Relaxed structures from a DFT study of an adlayer of CH2CHCH2 on Ir(111)

They can include metastable forms and reference structures, such as a clean host or a free molecule. Learned potentials proposed many of the starting structures, and made any amorphous part.

A slab (C18H30Ir96), relaxed in rev-vdW-DF2 with the first 64 atoms held:
144
Lattice="10.9144 0 0 -5.4572 9.4522 0 0 0 30" pbc="T T F"
Ir 1.364 0.788 6
Ir 4.093 0.788 6
Ir 6.822 0.788 6
Ir 9.55 0.788 6
Ir 0 3.151 6
Ir 2.729 3.151 6
Ir 5.457 3.151 6
Ir 8.186 3.151 6
Ir -1.364 5.514 6
Ir 1.364 5.514 6
Ir 4.093 5.514 6
Ir 6.822 5.514 6
Ir -2.729 7.877 6
Ir 0 7.877 6
Ir 2.729 7.877 6
Ir 5.457 7.877 6
Ir 0 0 8.228
Ir 2.729 0 8.228
Ir 5.457 0 8.228
Ir 8.186 0 8.228
Ir -1.364 2.363 8.228
Ir 1.364 2.363 8.228
Ir 4.093 2.363 8.228
Ir 6.822 2.363 8.228
Ir -2.729 4.726 8.228
Ir 0 4.726 8.228
Ir 2.729 4.726 8.228
Ir 5.457 4.726 8.228
Ir -4.093 7.089 8.228
Ir -1.364 7.089 8.228
Ir 1.364 7.089 8.228
Ir 4.093 7.089 8.228
Ir 0 1.575 10.456
Ir 2.729 1.575 10.456
Ir 5.457 1.575 10.456
Ir 8.186 1.575 10.456
Ir -1.364 3.938 10.456
Ir 1.364 3.938 10.456
Ir 4.093 3.938 10.456
Ir 6.822 3.938 10.456
Ir -2.729 6.301 10.456
Ir 0 6.301 10.456
Ir 2.729 6.301 10.456
Ir 5.457 6.301 10.456
Ir -4.093 8.665 10.456
Ir -1.364 8.665 10.456
Ir 1.364 8.665 10.456
Ir 4.093 8.665 10.456
Ir 1.364 0.788 12.684
Ir 4.093 0.788 12.684
Ir 6.822 0.788 12.684
Ir 9.55 0.788 12.684
Ir 0 3.151 12.684
Ir 2.729 3.151 12.684
Ir 5.457 3.151 12.684
Ir 8.186 3.151 12.684
Ir -1.364 5.514 12.684
Ir 1.364 5.514 12.684
Ir 4.093 5.514 12.684
Ir 6.822 5.514 12.684
Ir -2.729 7.877 12.684
Ir 0 7.877 12.684
Ir 2.729 7.877 12.684
Ir 5.457 7.877 12.684
Ir 0.012 0.014 14.908
Ir 2.731 0 14.916
Ir -1.355 2.362 14.924
Ir 1.361 2.363 14.92
Ir 4.08 2.371 14.889
Ir 6.835 2.373 14.887
Ir -2.731 4.75 14.898
Ir -0.008 4.736 14.935
Ir 2.75 4.724 14.945
Ir -1.366 7.087 14.929
Ir 1.38 7.054 14.904
Ir 4.105 7.058 14.919
Ir 6.817 7.094 14.913
Ir -0.009 9.44 14.873
Ir 2.742 9.439 14.869
Ir 5.474 4.699 14.976
Ir 5.464 1.553 16.985
Ir 1.398 8.663 16.989
Ir 4.099 8.67 17.025
Ir 8.171 1.493 17.1
Ir 2.725 1.573 17.104
Ir -1.329 3.96 17.074
Ir 1.36 3.951 17.058
Ir 5.469 6.274 17.144
Ir -2.766 6.378 17.136
Ir -4.104 8.704 17.088
Ir -1.325 8.681 17.12
Ir -0.016 1.596 17.241
Ir 6.883 3.886 17.244
Ir 2.755 6.344 17.219
Ir 4.111 3.919 17.288
Ir 0.008 6.3 17.266
H -1.604 3.616 18.96
C 8.242 4.035 18.957
C 7.625 1.626 19.137
C -3.577 6.96 19.124
C -3.985 8.379 19.143
C 2.999 1.734 19.183
C 4.162 2.584 19.2
C 7.254 3.047 19.24
C 6.102 6.162 19.174
C 0.125 7.466 19.193
C -0.866 8.536 19.192
C 2.952 6.641 19.341
H 1.146 7.802 19.346
H 6.825 0.936 19.434
C -0.051 1.539 19.39
H 5.135 2.118 19.365
C 3.971 3.959 19.437
C -0.173 6.091 19.389
H -2.707 4.954 19.523
H 6.259 5.148 19.519
H 3.837 6.043 19.492
H 4.029 8.542 19.462
H 5.035 0.018 19.555
H 3.188 0.774 19.649
H 0.872 0.995 19.566
H 2.157 2.242 19.642
H 5.936 8.504 19.585
H -3.299 9.054 19.641
H 10.059 0.879 19.728
H 8.502 1.389 19.744
H -1.168 5.829 19.734
H 2.965 4.226 19.762
H 0.594 5.429 19.787
H 5.348 6.65 19.804
H -2.774 6.698 19.833
H -1.754 8.29 19.774
H 0.75 3.505 19.914
H 4.757 4.521 19.929
H 2.142 6.138 19.878
H 6.474 3.342 19.953
C 3.24 7.951 19.956
C -0.006 2.766 20.211
C 2.711 8.418 21.097
C -0.741 3.031 21.303
H 3.047 9.353 21.549
H 1.932 7.864 21.631
H 9.398 2.345 21.656
H -0.591 3.944 21.881

A slab (C18H30Ir96), relaxed in rev-vdW-DF2 with the first 64 atoms held:
144
Lattice="10.9144 0 0 -5.4572 9.4522 0 0 0 30" pbc="T T F"
Ir 1.364 0.788 6
Ir 4.093 0.788 6
Ir 6.822 0.788 6
Ir 9.55 0.788 6
Ir 0 3.151 6
Ir 2.729 3.151 6
Ir 5.457 3.151 6
Ir 8.186 3.151 6
Ir -1.364 5.514 6
Ir 1.364 5.514 6
Ir 4.093 5.514 6
Ir 6.822 5.514 6
Ir -2.729 7.877 6
Ir 0 7.877 6
Ir 2.729 7.877 6
Ir 5.457 7.877 6
Ir 0 0 8.228
Ir 2.729 0 8.228
Ir 5.457 0 8.228
Ir 8.186 0 8.228
Ir -1.364 2.363 8.228
Ir 1.364 2.363 8.228
Ir 4.093 2.363 8.228
Ir 6.822 2.363 8.228
Ir -2.729 4.726 8.228
Ir 0 4.726 8.228
Ir 2.729 4.726 8.228
Ir 5.457 4.726 8.228
Ir -4.093 7.089 8.228
Ir -1.364 7.089 8.228
Ir 1.364 7.089 8.228
Ir 4.093 7.089 8.228
Ir 0 1.575 10.456
Ir 2.729 1.575 10.456
Ir 5.457 1.575 10.456
Ir 8.186 1.575 10.456
Ir -1.364 3.938 10.456
Ir 1.364 3.938 10.456
Ir 4.093 3.938 10.456
Ir 6.822 3.938 10.456
Ir -2.729 6.301 10.456
Ir 0 6.301 10.456
Ir 2.729 6.301 10.456
Ir 5.457 6.301 10.456
Ir -4.093 8.665 10.456
Ir -1.364 8.665 10.456
Ir 1.364 8.665 10.456
Ir 4.093 8.665 10.456
Ir 1.364 0.788 12.684
Ir 4.093 0.788 12.684
Ir 6.822 0.788 12.684
Ir 9.55 0.788 12.684
Ir 0 3.151 12.684
Ir 2.729 3.151 12.684
Ir 5.457 3.151 12.684
Ir 8.186 3.151 12.684
Ir -1.364 5.514 12.684
Ir 1.364 5.514 12.684
Ir 4.093 5.514 12.684
Ir 6.822 5.514 12.684
Ir -2.729 7.877 12.684
Ir 0 7.877 12.684
Ir 2.729 7.877 12.684
Ir 5.457 7.877 12.684
Ir 0.013 0.024 14.919
Ir -1.349 2.379 14.942
Ir 1.354 2.371 14.927
Ir 4.078 2.37 14.886
Ir 6.836 2.37 14.874
Ir -2.724 4.742 14.922
Ir 0.002 4.744 14.929
Ir 5.456 4.708 14.939
Ir -4.094 7.094 14.919
Ir -1.359 7.083 14.927
Ir 1.385 7.053 14.906
Ir 4.105 7.06 14.921
Ir -2.727 9.449 14.913
Ir -0.006 9.436 14.873
Ir 2.749 9.44 14.877
Ir 2.744 4.722 14.953
Ir 5.471 1.551 16.983
Ir 1.401 8.658 16.99
Ir 4.113 8.667 17.031
Ir 8.184 1.497 17.087
Ir 2.727 1.57 17.085
Ir 1.343 3.947 17.071
Ir 6.852 3.853 17.11
Ir -1.387 3.969 17.144
Ir 5.488 6.261 17.128
Ir -2.75 6.363 17.13
Ir -4.095 8.706 17.089
Ir -1.322 8.681 17.121
Ir 2.788 6.345 17.23
Ir -0.01 1.629 17.303
Ir 4.109 3.921 17.277
Ir 0.017 6.294 17.271
C 7.71 1.708 19.125
C 3.024 1.772 19.148
C 7.49 3.17 19.117
C -2.196 3.981 19.128
C 6.18 6.104 19.136
C -3.522 6.932 19.11
C -3.953 8.34 19.138
C 4.204 2.605 19.185
C 0.189 7.512 19.192
C -0.828 8.56 19.191
C 3.02 6.665 19.339
H 1.206 7.863 19.341
H 6.835 1.124 19.441
H 5.183 2.152 19.373
C 4.011 3.979 19.425
C -0.098 6.137 19.402
H 5.049 0.057 19.541
C -0.008 1.388 19.504
H 2.167 2.326 19.518
H -2.415 4.975 19.494
H 6.374 5.092 19.46
H 2.78 8.88 19.513
H 10.196 0.559 19.56
H 0.982 0.972 19.605
H 5.96 8.444 19.564
H -3.276 9.021 19.644
H 3.151 0.822 19.66
H 8.57 1.39 19.717
H -1.33 3.571 19.651
H 3.844 6.048 19.662
H 5.397 6.567 19.748
H 6.681 3.503 19.786
H 3.006 4.251 19.752
H 0.65 5.445 19.796
H -1.089 5.911 19.775
H 2.131 6.19 19.764
H -2.718 6.673 19.816
H -1.707 8.293 19.779
H 4.809 4.538 19.898
C 3.232 7.996 19.972
C -0.248 2.279 20.67
H -1.275 2.306 21.052
C 3.906 8.158 21.124
H 1.72 2.957 21.234
C 0.65 2.93 21.438
H 4.362 7.311 21.645
H 4.012 9.136 21.597
H 0.32 3.456 22.336

A slab (C18H30Ir96), relaxed in rev-vdW-DF2 with the first 64 atoms held:
144
Lattice="10.9144 0 0 -5.4572 9.4522 0 0 0 30" pbc="T T F"
Ir 1.364 0.788 6
Ir 4.093 0.788 6
Ir 6.822 0.788 6
Ir 9.55 0.788 6
Ir 0 3.151 6
Ir 2.729 3.151 6
Ir 5.457 3.151 6
Ir 8.186 3.151 6
Ir -1.364 5.514 6
Ir 1.364 5.514 6
Ir 4.093 5.514 6
Ir 6.822 5.514 6
Ir -2.729 7.877 6
Ir 0 7.877 6
Ir 2.729 7.877 6
Ir 5.457 7.877 6
Ir 0 0 8.228
Ir 2.729 0 8.228
Ir 5.457 0 8.228
Ir 8.186 0 8.228
Ir -1.364 2.363 8.228
Ir 1.364 2.363 8.228
Ir 4.093 2.363 8.228
Ir 6.822 2.363 8.228
Ir -2.729 4.726 8.228
Ir 0 4.726 8.228
Ir 2.729 4.726 8.228
Ir 5.457 4.726 8.228
Ir -4.093 7.089 8.228
Ir -1.364 7.089 8.228
Ir 1.364 7.089 8.228
Ir 4.093 7.089 8.228
Ir 0 1.575 10.456
Ir 2.729 1.575 10.456
Ir 5.457 1.575 10.456
Ir 8.186 1.575 10.456
Ir -1.364 3.938 10.456
Ir 1.364 3.938 10.456
Ir 4.093 3.938 10.456
Ir 6.822 3.938 10.456
Ir -2.729 6.301 10.456
Ir 0 6.301 10.456
Ir 2.729 6.301 10.456
Ir 5.457 6.301 10.456
Ir -4.093 8.665 10.456
Ir -1.364 8.665 10.456
Ir 1.364 8.665 10.456
Ir 4.093 8.665 10.456
Ir 1.364 0.788 12.684
Ir 4.093 0.788 12.684
Ir 6.822 0.788 12.684
Ir 9.55 0.788 12.684
Ir 0 3.151 12.684
Ir 2.729 3.151 12.684
Ir 5.457 3.151 12.684
Ir 8.186 3.151 12.684
Ir -1.364 5.514 12.684
Ir 1.364 5.514 12.684
Ir 4.093 5.514 12.684
Ir 6.822 5.514 12.684
Ir -2.729 7.877 12.684
Ir 0 7.877 12.684
Ir 2.729 7.877 12.684
Ir 5.457 7.877 12.684
Ir 0.014 0.021 14.915
Ir 2.732 -0.001 14.915
Ir -1.348 2.381 14.943
Ir 1.358 2.372 14.923
Ir 4.077 2.371 14.889
Ir 6.837 2.373 14.873
Ir -2.723 4.74 14.924
Ir -0.003 4.742 14.936
Ir 2.745 4.725 14.95
Ir 5.455 4.712 14.939
Ir -4.092 7.094 14.92
Ir -1.36 7.082 14.928
Ir 1.385 7.055 14.907
Ir 4.11 7.061 14.921
Ir -0.006 9.437 14.871
Ir 2.745 9.441 14.877
Ir 5.47 1.556 16.979
Ir 1.403 8.66 16.996
Ir 4.112 8.675 17.028
Ir 8.18 1.5 17.086
Ir 2.732 1.574 17.104
Ir 1.353 3.948 17.067
Ir 6.849 3.859 17.105
Ir 5.493 6.262 17.135
Ir -2.748 6.359 17.135
Ir -4.092 8.702 17.092
Ir -1.322 8.68 17.113
Ir -1.394 3.959 17.167
Ir 2.775 6.348 17.221
Ir 0.001 1.614 17.257
Ir 4.103 3.924 17.289
Ir 0.017 6.286 17.258
C 7.645 1.707 19.107
C 7.445 3.174 19.102
C -3.504 6.93 19.114
C -3.926 8.346 19.143
C 3.081 1.732 19.17
C 4.22 2.623 19.197
C -2.2 3.924 19.164
C 6.188 6.116 19.153
C 0.216 7.547 19.16
C -0.81 8.576 19.178
C 3.03 6.701 19.334
H 1.236 7.91 19.283
H 6.77 1.113 19.402
C 0.065 1.586 19.389
H 5.216 2.213 19.38
C 3.983 3.993 19.438
C -0.063 6.173 19.389
H 4.116 8.614 19.423
H 5.066 0.076 19.522
H -2.366 4.925 19.55
H 6.375 5.101 19.472
H 3.913 6.1 19.481
H 0.833 0.846 19.592
H 3.289 0.774 19.63
H 2.231 2.206 19.649
H 5.999 8.45 19.6
H -3.244 9.035 19.629
H 8.482 1.384 19.731
H 0.823 3.649 19.651
H 10.05 1.144 19.763
H -1.423 3.43 19.751
H 6.645 3.519 19.777
H 2.974 4.241 19.767
H 0.71 5.521 19.785
H -1.046 5.934 19.781
H 5.431 6.582 19.8
H -2.701 6.662 19.82
H -1.677 8.295 19.776
H 4.766 4.571 19.917
H 2.228 6.216 19.898
C 3.329 8.022 19.924
C 0.409 2.796 20.208
C 2.805 8.502 21.063
C 0.294 2.887 21.539
H 3.139 9.443 21.503
H 2.032 7.949 21.607
H -0.124 2.07 22.135
H 0.605 3.784 22.078

A slab (C21H35Ir96), relaxed in rev-vdW-DF2 with the first 64 atoms held:
152
Lattice="10.9144 0 0 -5.4572 9.4522 0 0 0 30" pbc="T T F"
Ir 1.364 0.788 6
Ir 4.093 0.788 6
Ir 6.822 0.788 6
Ir 9.55 0.788 6
Ir 0 3.151 6
Ir 2.729 3.151 6
Ir 5.457 3.151 6
Ir 8.186 3.151 6
Ir -1.364 5.514 6
Ir 1.364 5.514 6
Ir 4.093 5.514 6
Ir 6.822 5.514 6
Ir -2.729 7.877 6
Ir 0 7.877 6
Ir 2.729 7.877 6
Ir 5.457 7.877 6
Ir 0 0 8.228
Ir 2.729 0 8.228
Ir 5.457 0 8.228
Ir 8.186 0 8.228
Ir -1.364 2.363 8.228
Ir 1.364 2.363 8.228
Ir 4.093 2.363 8.228
Ir 6.822 2.363 8.228
Ir -2.729 4.726 8.228
Ir 0 4.726 8.228
Ir 2.729 4.726 8.228
Ir 5.457 4.726 8.228
Ir -4.093 7.089 8.228
Ir -1.364 7.089 8.228
Ir 1.364 7.089 8.228
Ir 4.093 7.089 8.228
Ir 0 1.575 10.456
Ir 2.729 1.575 10.456
Ir 5.457 1.575 10.456
Ir 8.186 1.575 10.456
Ir -1.364 3.938 10.456
Ir 1.364 3.938 10.456
Ir 4.093 3.938 10.456
Ir 6.822 3.938 10.456
Ir -2.729 6.301 10.456
Ir 0 6.301 10.456
Ir 2.729 6.301 10.456
Ir 5.457 6.301 10.456
Ir -4.093 8.665 10.456
Ir -1.364 8.665 10.456
Ir 1.364 8.665 10.456
Ir 4.093 8.665 10.456
Ir 1.364 0.788 12.684
Ir 4.093 0.788 12.684
Ir 6.822 0.788 12.684
Ir 9.55 0.788 12.684
Ir 0 3.151 12.684
Ir 2.729 3.151 12.684
Ir 5.457 3.151 12.684
Ir 8.186 3.151 12.684
Ir -1.364 5.514 12.684
Ir 1.364 5.514 12.684
Ir 4.093 5.514 12.684
Ir 6.822 5.514 12.684
Ir -2.729 7.877 12.684
Ir 0 7.877 12.684
Ir 2.729 7.877 12.684
Ir 5.457 7.877 12.684
Ir 2.708 0.001 14.949
Ir 5.452 0.018 14.922
Ir 8.206 0.007 14.932
Ir -1.35 2.344 14.938
Ir 1.369 2.325 14.926
Ir 6.834 2.36 14.936
Ir -2.721 4.718 14.902
Ir 0.003 4.71 14.883
Ir 2.739 4.702 14.882
Ir 5.468 4.701 14.9
Ir -4.063 7.103 14.899
Ir -1.347 7.099 14.901
Ir 1.354 7.112 14.871
Ir 4.113 7.108 14.868
Ir 4.103 2.357 14.959
Ir -5.445 9.445 15.01
Ir 1.381 3.938 17.021
Ir 2.746 6.288 16.97
Ir 5.45 6.308 16.985
Ir 8.189 1.59 17.115
Ir -1.332 3.969 17.091
Ir 6.797 3.989 17.124
Ir -2.684 6.291 17.07
Ir 0.083 6.269 17.09
Ir 1.345 8.655 17.112
Ir 2.776 1.576 17.17
Ir 5.489 1.616 17.164
Ir 4.057 3.999 17.241
Ir 4.04 8.588 17.206
Ir -1.371 8.675 17.194
Ir 0.019 1.615 17.261
Ir -4.102 8.567 17.297
C -0.8 8.476 18.967
C -1.56 4.476 19.125
C 6.978 4.869 19.074
C -2.604 5.513 19.054
C 0.526 6.709 19.112
C 0.625 8.213 19.062
C 9.908 1.269 19.241
C 8.469 1.468 19.188
H 3.013 6.949 19.163
H 4.744 7.263 19.243
C 3.005 1.651 19.265
C 5.581 1.731 19.279
C 3.944 4.462 19.332
H 6.175 5.583 19.279
C 3.762 7.744 19.291
H 10.153 0.232 19.389
C 0.099 2.118 19.403
H 4.317 5.484 19.43
H 7.981 0.56 19.542
H 2.555 2.615 19.49
H 6.004 2.704 19.506
H 1.731 4.363 19.518
H 1.444 6.247 19.48
C -4.035 8.416 19.523
H 2.321 0.901 19.636
H 6.31 0.998 19.602
H 0.015 3.169 19.622
H -0.615 4.801 19.553
H 8.046 2.335 19.696
H -1.903 3.604 19.678
H -2.458 6.392 19.689
H -3.022 8.77 19.678
H -4.71 9.257 19.702
H 4.693 3.838 19.829
H 6.906 4.049 19.813
H -0.289 6.387 19.778
H -1.429 8.238 19.837
H 0.956 1.661 19.875
H 1.195 8.671 19.884
C 4.293 1.509 20.039
C 2.662 4.397 20.105
H 4.325 0.518 20.52
C -4.284 7.463 20.647
H 5.688 6.919 20.729
C 3.592 8.297 20.664
H 4.243 2.201 20.907
H 4.347 8.999 21.031
C 2.574 4.426 21.442
H 1.919 7.157 21.368
C 2.683 7.906 21.575
C -3.456 7.348 21.699
H -2.503 7.886 21.754
H 1.608 4.407 21.951
H 3.467 4.479 22.073
H -3.716 6.726 22.556
H 2.718 8.308 22.589

A slab (C21H35Ir96), relaxed in rev-vdW-DF2 with the first 64 atoms held:
152
Lattice="10.9144 0 0 -5.4572 9.4522 0 0 0 30" pbc="T T F"
Ir 1.364 0.788 6
Ir 4.093 0.788 6
Ir 6.822 0.788 6
Ir 9.55 0.788 6
Ir 0 3.151 6
Ir 2.729 3.151 6
Ir 5.457 3.151 6
Ir 8.186 3.151 6
Ir -1.364 5.514 6
Ir 1.364 5.514 6
Ir 4.093 5.514 6
Ir 6.822 5.514 6
Ir -2.729 7.877 6
Ir 0 7.877 6
Ir 2.729 7.877 6
Ir 5.457 7.877 6
Ir 0 0 8.228
Ir 2.729 0 8.228
Ir 5.457 0 8.228
Ir 8.186 0 8.228
Ir -1.364 2.363 8.228
Ir 1.364 2.363 8.228
Ir 4.093 2.363 8.228
Ir 6.822 2.363 8.228
Ir -2.729 4.726 8.228
Ir 0 4.726 8.228
Ir 2.729 4.726 8.228
Ir 5.457 4.726 8.228
Ir -4.093 7.089 8.228
Ir -1.364 7.089 8.228
Ir 1.364 7.089 8.228
Ir 4.093 7.089 8.228
Ir 0 1.575 10.456
Ir 2.729 1.575 10.456
Ir 5.457 1.575 10.456
Ir 8.186 1.575 10.456
Ir -1.364 3.938 10.456
Ir 1.364 3.938 10.456
Ir 4.093 3.938 10.456
Ir 6.822 3.938 10.456
Ir -2.729 6.301 10.456
Ir 0 6.301 10.456
Ir 2.729 6.301 10.456
Ir 5.457 6.301 10.456
Ir -4.093 8.665 10.456
Ir -1.364 8.665 10.456
Ir 1.364 8.665 10.456
Ir 4.093 8.665 10.456
Ir 1.364 0.788 12.684
Ir 4.093 0.788 12.684
Ir 6.822 0.788 12.684
Ir 9.55 0.788 12.684
Ir 0 3.151 12.684
Ir 2.729 3.151 12.684
Ir 5.457 3.151 12.684
Ir 8.186 3.151 12.684
Ir -1.364 5.514 12.684
Ir 1.364 5.514 12.684
Ir 4.093 5.514 12.684
Ir 6.822 5.514 12.684
Ir -2.729 7.877 12.684
Ir 0 7.877 12.684
Ir 2.729 7.877 12.684
Ir 5.457 7.877 12.684
Ir 0.01 0.002 14.897
Ir 2.76 0.016 14.939
Ir 8.19 0.012 14.907
Ir 1.362 2.334 14.94
Ir 4.089 2.341 14.93
Ir 6.83 2.37 14.934
Ir 9.549 2.353 14.946
Ir 0.003 4.705 14.905
Ir 2.741 4.712 14.89
Ir 5.466 4.713 14.91
Ir 8.197 4.688 14.921
Ir -4.079 7.086 14.865
Ir -1.346 7.109 14.879
Ir 1.384 7.092 14.905
Ir 4.077 7.079 14.912
Ir 5.464 0.001 14.951
Ir 1.36 3.915 17.033
Ir -2.687 6.281 16.997
Ir -0.001 6.291 17.018
Ir 5.492 6.283 17.014
Ir 5.444 1.599 17.109
Ir 8.136 1.574 17.149
Ir 4.112 3.936 17.066
Ir -4.063 8.594 17.062
Ir 4.12 8.634 17.089
Ir 1.396 8.652 17.126
Ir -0.032 1.532 17.155
Ir 2.703 1.578 17.237
Ir 6.829 3.997 17.239
Ir 2.689 6.291 17.227
Ir -1.358 8.638 17.238
Ir -1.292 3.953 17.251
C 6.17 8.042 18.984
C 7.292 1.142 19.128
C 5.926 1.7 19.149
C 3.941 4.282 19.111
C 2.652 4.935 19.124
H 5.96 6.946 19.089
C 4.906 8.811 19.07
C -0.364 0.826 19.152
H 1.754 4.305 19.238
H -3.017 5.288 19.217
H -2.209 7.061 19.224
H -0.459 7.204 19.241
C 1.733 9.115 19.164
C -1.392 7.806 19.262
C 2.709 1.39 19.416
H 0.155 3.31 19.42
C -0.801 3.834 19.383
C 7.185 4.464 19.375
H 4.717 4.973 19.421
C 2.527 6.324 19.365
H 2.215 0.42 19.472
H 5.821 2.702 19.549
H 3.76 1.205 19.59
H 9.7 1.321 19.613
H 4.007 3.343 19.647
H 7.754 3.575 19.638
H 2.618 8.634 19.551
H 5.257 1.014 19.669
H 0.539 1.097 19.689
H -1.558 3.098 19.676
H 1.563 6.692 19.712
H -3.966 8.274 19.729
H 0.854 8.751 19.707
H 8.011 1.602 19.83
H 3.398 6.8 19.821
H 4.191 8.402 19.798
C -0.809 4.925 20.384
H -1.721 5.511 20.492
C 2.219 2.202 20.56
H 1.166 2.486 20.614
C 6.395 4.834 20.572
H 5.955 5.837 20.624
C -1.466 8.451 20.596
H -0.716 9.206 20.851
H 1.096 4.624 21.322
C 0.154 5.173 21.287
H -3.056 7.303 21.446
C 2.958 2.482 21.646
C -2.305 8.086 21.58
H 4.018 2.221 21.712
H 6.775 3.091 21.738
C 6.326 4.087 21.688
H 0.008 5.949 22.042
H 2.52 2.981 22.514
H 5.83 4.455 22.588
H -2.254 8.554 22.564

A slab (C21H35Ir96), relaxed in rev-vdW-DF2 with the first 64 atoms held:
152
Lattice="10.9144 0 0 -5.4572 9.4522 0 0 0 30" pbc="T T F"
Ir 1.364 0.788 6
Ir 4.093 0.788 6
Ir 6.822 0.788 6
Ir 9.55 0.788 6
Ir 0 3.151 6
Ir 2.729 3.151 6
Ir 5.457 3.151 6
Ir 8.186 3.151 6
Ir -1.364 5.514 6
Ir 1.364 5.514 6
Ir 4.093 5.514 6
Ir 6.822 5.514 6
Ir -2.729 7.877 6
Ir 0 7.877 6
Ir 2.729 7.877 6
Ir 5.457 7.877 6
Ir 0 0 8.228
Ir 2.729 0 8.228
Ir 5.457 0 8.228
Ir 8.186 0 8.228
Ir -1.364 2.363 8.228
Ir 1.364 2.363 8.228
Ir 4.093 2.363 8.228
Ir 6.822 2.363 8.228
Ir -2.729 4.726 8.228
Ir 0 4.726 8.228
Ir 2.729 4.726 8.228
Ir 5.457 4.726 8.228
Ir -4.093 7.089 8.228
Ir -1.364 7.089 8.228
Ir 1.364 7.089 8.228
Ir 4.093 7.089 8.228
Ir 0 1.575 10.456
Ir 2.729 1.575 10.456
Ir 5.457 1.575 10.456
Ir 8.186 1.575 10.456
Ir -1.364 3.938 10.456
Ir 1.364 3.938 10.456
Ir 4.093 3.938 10.456
Ir 6.822 3.938 10.456
Ir -2.729 6.301 10.456
Ir 0 6.301 10.456
Ir 2.729 6.301 10.456
Ir 5.457 6.301 10.456
Ir -4.093 8.665 10.456
Ir -1.364 8.665 10.456
Ir 1.364 8.665 10.456
Ir 4.093 8.665 10.456
Ir 1.364 0.788 12.684
Ir 4.093 0.788 12.684
Ir 6.822 0.788 12.684
Ir 9.55 0.788 12.684
Ir 0 3.151 12.684
Ir 2.729 3.151 12.684
Ir 5.457 3.151 12.684
Ir 8.186 3.151 12.684
Ir -1.364 5.514 12.684
Ir 1.364 5.514 12.684
Ir 4.093 5.514 12.684
Ir 6.822 5.514 12.684
Ir -2.729 7.877 12.684
Ir 0 7.877 12.684
Ir 2.729 7.877 12.684
Ir 5.457 7.877 12.684
Ir 2.719 0.022 14.926
Ir 5.468 0.015 14.908
Ir -1.348 2.357 14.867
Ir 1.379 2.361 14.945
Ir 4.091 2.378 14.934
Ir 6.827 2.389 14.883
Ir 0.017 4.748 14.931
Ir 2.713 4.708 14.91
Ir 5.466 4.703 14.941
Ir 8.187 4.711 14.894
Ir -4.09 7.104 14.9
Ir -1.361 7.095 14.896
Ir 1.358 7.083 14.908
Ir 4.09 7.065 14.863
Ir 2.744 9.43 14.906
Ir 0.028 0.018 14.952
Ir 8.21 1.558 17.001
Ir -1.396 3.912 17.021
Ir -2.738 6.258 17.012
Ir 5.49 6.329 17.047
Ir -1.356 8.68 17.017
Ir 5.506 1.6 17.079
Ir 2.72 6.274 17.072
Ir 4.096 8.637 17.067
Ir 1.369 8.655 17.128
Ir -0.03 1.544 17.205
Ir 2.814 1.558 17.221
Ir 1.344 3.933 17.16
Ir 4.072 3.99 17.168
Ir -0.05 6.334 17.308
Ir -4.029 8.659 17.276
Ir 6.816 3.917 17.621
C 4.646 7.045 18.825
H 5.56 1.583 18.874
H 4.327 8.158 18.956
C 6.273 2.518 19.15
C -0.345 2.846 19.105
H -2.939 5.751 19.1
C 3.506 6.153 19.052
H 8.05 1.264 19.248
H -1.332 3.318 19.205
C 0.842 3.689 19.212
C 3.848 4.714 19.163
C 1.263 8.3 19.219
C -0.291 1.439 19.297
C 3.134 1.554 19.328
C 0.644 6.962 19.316
C -0.723 6.614 19.372
C 7.539 4.793 19.465
H 5.478 7 19.522
H -3.769 7.214 19.501
H -1.497 7.361 19.509
C -3.746 8.301 19.488
H -2.699 8.59 19.529
H -1.02 9.233 19.473
H 9.741 0.894 19.627
H 3.427 2.563 19.616
H 2.28 8.309 19.631
H 2.125 1.396 19.709
H 1.643 3.178 19.743
H 3.054 4.192 19.694
H 4.802 4.531 19.658
H 0.629 4.641 19.693
H 1.299 6.174 19.666
H 0.705 9.101 19.702
H 0.602 1.057 19.765
H 5.577 3.008 19.843
H 8.397 4.189 19.778
H -0.97 5.66 19.842
H 2.831 6.512 19.834
C 7.359 1.842 19.883
C 4.038 0.618 20.052
C 6.797 5.113 20.708
H 5.842 5.634 20.655
C -4.33 8.819 20.757
H 1.697 0.2 21.189
C 7.525 1.797 21.211
C 4.364 0.716 21.347
H 4.926 7.542 21.325
C 5.592 8.375 21.553
H 8.358 1.244 21.653
H -0.452 9.428 21.831
H 6.837 2.301 21.89
C 7.308 4.909 21.932
H 4.004 1.543 21.967
H 8.275 4.421 22.076
H 5.424 8.862 22.517
H 6.783 5.251 22.826
